Relaxed surfaces of KZn4P3 (R-3m)

Miller indices refer to the conventional cell with roughly a = 4.0 Å, c = 33.8 Å. A slab's termination, or an adsorbate's site, needn't be the most stable one. Unless it was free, the lattice is the bulk crystal's, which may come from another functional.

A (10-14) slab (4 K, 12 P and 16 Zn atoms), relaxed in r2SCAN:
32
Lattice="4.0154 0 0 0 12.3159 0 0 0 27.4571" pbc="T T F"
Zn 0 2.363 8.343
K 0 6.216 8.332
P 2.008 3.485 8.56
Zn 2.008 10.992 8.753
P 0 0.044 8.911
P 2.008 8.732 9.009
Zn 2.008 1.427 9.883
Zn 0 9.269 10.122
Zn 2.008 4.248 10.805
Zn 0 12.18 11.393
P 0 4.856 11.808
K 2.008 7.454 12.102
P 2.008 1.24 12.245
P 0 10.06 12.373
Zn 0 2.664 12.68
Zn 2.008 10.885 13.302
Zn 0 5.358 14.155
Zn 2.008 1.263 14.777
P 2.008 6.184 15.084
P 0 2.687 15.212
K 0 8.789 15.355
P 2.008 11.387 15.649
Zn 2.008 4.063 16.064
Zn 0 11.995 16.652
Zn 2.008 6.975 17.335
Zn 0 2.501 17.574
P 0 7.511 18.448
P 2.008 3.884 18.546
Zn 0 5.251 18.704
P 0 0.443 18.897
Zn 2.008 1.565 19.114
K 2.008 10.028 19.125

A (0001) slab (2 K, 6 P and 8 Zn atoms), relaxed in r2SCAN:
16
Lattice="4.0154 0 0 0 6.9549 0 0 0 26.9698" pbc="T T F"
K 0 0.04 8.082
P 0 2.31 10.119
P 2.008 5.791 10.111
Zn 0 4.595 10.398
Zn 2.008 1.186 10.587
Zn 0 2.332 12.469
Zn 2.008 5.785 12.467
P 2.008 1.159 13.485
P 0 4.637 13.485
Zn 2.008 3.488 14.503
Zn 0 6.941 14.501
Zn 2.008 1.132 16.383
Zn 0 4.678 16.572
P 0 0.008 16.85
P 2.008 3.482 16.859
K 0 2.278 18.888

A (10-11) slab (6 K, 18 P and 24 Zn atoms), relaxed in r2SCAN:
48
Lattice="8.0308 0 0 -2.0077 11.4685 0 0 0 25.9389" pbc="T T F"
K 2.017 6.145 7.189
P 0.014 8.081 8.604
P 4.002 8.095 8.615
Zn 0.009 10.299 8.973
Zn 4.007 10.313 8.983
P 0.006 0.094 9.51
P 4.009 0.107 9.52
Zn -0.003 2.485 9.648
Zn 4.018 2.499 9.642
Zn 6.027 8.229 9.757
Zn 2.003 8.303 9.847
P 2.007 3.514 10.16
P 6.023 3.485 10.2
Zn 2.011 1.131 10.734
Zn 6.018 1.133 10.751
K -0.018 5.897 11.078
K 4.033 5.902 11.084
Zn 2.005 10.676 11.886
Zn 6.026 10.669 11.861
P 2.006 8.343 12.233
P 6.025 8.338 12.187
Zn 6.011 3.425 12.615
Zn 2.019 3.451 12.6
P 2.008 0.351 12.969
P 6.023 0.351 12.969
Zn -0.011 8.72 13.339
Zn 4.027 8.747 13.324
P 0.002 3.829 13.706
P 4.013 3.833 13.751
Zn 0.002 1.495 14.053
Zn 4.013 1.502 14.078
K 2.025 6.275 14.861
K 6.006 6.27 14.855
Zn -0.003 11.04 15.204
Zn 4.02 11.039 15.188
P 4.015 8.687 15.739
P 0.001 8.657 15.779
Zn 0.005 3.869 16.092
Zn 4.011 3.942 16.182
Zn 2.011 9.686 16.29
Zn 6.021 9.672 16.297
P 0.006 0.596 16.419
P 4.009 0.609 16.429
Zn 1.999 1.872 16.966
Zn 6.032 1.859 16.955
P 1.994 4.091 17.335
P 6.037 4.076 17.324
K -0.01 6.026 18.75

A (10-17) slab (4 K, 12 P and 16 Zn atoms), relaxed in r2SCAN with the first 11 atoms held:
32
Lattice="4.0154 0 0 -2.0077 14.0008 0 0 0 27.4981" pbc="T T F"
Zn 0 0.516 11.976
P 2.008 2.015 12.332
Zn 0 3.515 12.688
P 2.008 12.6 13.339
Zn 0 6.447 13.448
K 0 10.023 13.749
Zn 0 13.6 14.05
P 2.008 7.446 14.159
Zn 2.008 2.531 14.81
P 0 4.031 15.166
Zn 2.008 5.53 15.522
K 0 5.565 8.035
Zn 0 2.089 8.336
P 2.008 3.254 8.351
P 2.008 13.996 9.43
Zn 0 12.618 9.613
Zn 2.008 1.472 10.041
P 0 10.492 10.377
Zn 2.008 4.292 10.627
K 2.008 7.982 10.955
P 0 5.394 11.228
Zn 2.008 11.333 11.342
P 2.008 0.628 16.171
Zn 2.008 8.708 16.179
Zn 0 1.445 17.079
P 0 9.482 17.103
K 2.008 12.053 17.209
Zn 0 4.401 17.53
Zn 0 7.323 17.849
P 2.008 5.952 17.983
P 0 2.612 19.109
Zn 2.008 3.72 19.098
